Relaxed structures: P42/mnm MgF2(100) on Pm-3m Ca3SnO(110)

7 cells of MgF2(100) on 3 of Ca3SnO(110), with [010] along [001]; the film is strained by +4.9% and −3.7% in the plane and −1.1% along its normal. The learned potential PET-MAD placed the film on the substrate, for up to three pairs of terminations. DFT then relaxed up to 6 Å on each side of the interface, with the rest of the substrate held and the rest of the film rigid, and the same atoms of each slab alone.

The strained slab of P42/mnm MgF2(100) alone (112 F and 56 Mg atoms), relaxed in r2SCAN+rVV10:
168
Lattice="4.8088 0 0 0 20.4018 0 0 0 32" pbc="T T F"
F 3.708 1.91 7.012
F 3.709 4.824 7.011
F 3.707 7.739 7.013
F 3.709 10.653 7.012
F 3.708 13.568 7.012
F 3.708 16.482 7.012
F 3.709 19.397 7.012
Mg 4.291 0.452 8.026
Mg 4.291 3.367 8.026
Mg 4.291 6.282 8.026
Mg 4.291 9.196 8.026
Mg 4.291 12.111 8.026
Mg 4.291 15.025 8.026
Mg 4.291 17.94 8.026
F 0.569 1.91 8.89
F 0.569 4.824 8.891
F 0.569 7.739 8.89
F 0.569 10.653 8.891
F 0.569 13.568 8.89
F 0.569 16.482 8.891
F 0.569 19.397 8.891
F 2.903 0.453 9.408
F 2.903 3.367 9.409
F 2.903 6.281 9.409
F 2.903 9.196 9.409
F 2.903 12.111 9.409
F 2.903 15.025 9.409
F 2.903 17.94 9.409
Mg 1.944 1.91 10.312
Mg 1.944 4.824 10.313
Mg 1.944 7.739 10.312
Mg 1.944 10.653 10.313
Mg 1.944 13.568 10.312
Mg 1.944 16.483 10.313
Mg 1.944 19.397 10.313
F 1 0.453 11.236
F 1 3.367 11.236
F 1 6.282 11.236
F 1 9.196 11.236
F 1 12.111 11.236
F 1 15.025 11.236
F 1 17.94 11.236
F 3.409 1.911 11.673
F 3.409 4.825 11.674
F 3.409 7.74 11.674
F 3.409 10.654 11.674
F 3.409 13.569 11.673
F 3.409 16.483 11.673
F 3.409 19.398 11.674
Mg 4.346 0.454 12.6
Mg 4.346 3.368 12.6
Mg 4.346 6.283 12.6
Mg 4.346 9.197 12.6
Mg 4.346 12.112 12.6
Mg 4.346 15.026 12.6
Mg 4.346 17.941 12.6
F 0.479 1.908 13.516
F 0.479 4.822 13.516
F 0.479 7.737 13.516
F 0.479 10.651 13.516
F 0.479 13.566 13.516
F 0.479 16.48 13.516
F 0.479 19.395 13.516
F 2.881 0.454 13.949
F 2.881 3.368 13.949
F 2.881 6.283 13.949
F 2.881 9.198 13.949
F 2.881 12.112 13.949
F 2.881 15.027 13.949
F 2.881 17.941 13.949
Mg 1.942 1.913 14.867
Mg 1.942 4.828 14.867
Mg 1.942 7.742 14.867
Mg 1.942 10.657 14.867
Mg 1.942 13.571 14.867
Mg 1.942 16.486 14.867
Mg 1.942 19.401 14.867
F 1.001 0.457 15.785
F 1.001 3.372 15.785
F 1.001 6.287 15.785
F 1.001 9.201 15.785
F 1.001 12.116 15.785
F 1.001 15.03 15.785
F 1.001 17.945 15.785
F 3.408 1.912 16.214
F 3.408 4.827 16.214
F 3.408 7.742 16.214
F 3.408 10.656 16.214
F 3.408 13.571 16.214
F 3.408 16.485 16.214
F 3.408 19.4 16.214
Mg 4.346 0.454 17.134
Mg 4.346 3.368 17.134
Mg 4.346 6.283 17.134
Mg 4.346 9.197 17.134
Mg 4.346 12.112 17.134
Mg 4.346 15.026 17.134
Mg 4.346 17.941 17.134
F 0.479 1.908 18.05
F 0.479 4.822 18.05
F 0.479 7.737 18.05
F 0.479 10.651 18.05
F 0.479 13.566 18.05
F 0.479 16.48 18.05
F 0.479 19.395 18.05
F 2.881 0.454 18.483
F 2.881 3.368 18.483
F 2.881 6.283 18.483
F 2.881 9.198 18.483
F 2.881 12.112 18.483
F 2.881 15.027 18.483
F 2.881 17.941 18.483
Mg 1.942 1.913 19.401
Mg 1.942 4.828 19.401
Mg 1.942 7.742 19.401
Mg 1.942 10.657 19.401
Mg 1.942 13.571 19.401
Mg 1.942 16.486 19.401
Mg 1.942 19.401 19.401
F 1.008 0.454 20.332
F 1.008 3.369 20.332
F 1.008 6.283 20.332
F 1.008 9.198 20.332
F 1.008 12.113 20.332
F 1.008 15.027 20.332
F 1.008 17.942 20.332
F 3.404 1.911 20.762
F 3.404 4.826 20.762
F 3.404 7.741 20.762
F 3.404 10.655 20.762
F 3.404 13.57 20.762
F 3.404 16.484 20.762
F 3.404 19.399 20.762
Mg 4.347 0.454 21.681
Mg 4.347 3.369 21.681
Mg 4.347 6.284 21.681
Mg 4.347 9.198 21.681
Mg 4.347 12.113 21.681
Mg 4.347 15.027 21.681
Mg 4.347 17.942 21.681
F 0.491 1.911 22.599
F 0.491 4.826 22.599
F 0.491 7.74 22.599
F 0.491 10.655 22.599
F 0.491 13.569 22.599
F 0.491 16.484 22.599
F 0.491 19.398 22.599
F 2.971 0.455 23.108
F 2.971 3.37 23.108
F 2.971 6.284 23.108
F 2.971 9.199 23.108
F 2.971 12.113 23.108
F 2.971 15.028 23.108
F 2.971 17.942 23.108
Mg 1.886 1.912 23.973
Mg 1.886 4.826 23.973
Mg 1.886 7.741 23.973
Mg 1.886 10.655 23.973
Mg 1.886 13.57 23.973
Mg 1.886 16.484 23.973
Mg 1.886 19.399 23.973
F 1.318 0.454 25.009
F 1.318 3.368 25.009
F 1.318 6.283 25.009
F 1.318 9.197 25.009
F 1.318 12.112 25.009
F 1.318 15.026 25.009
F 1.318 17.941 25.009
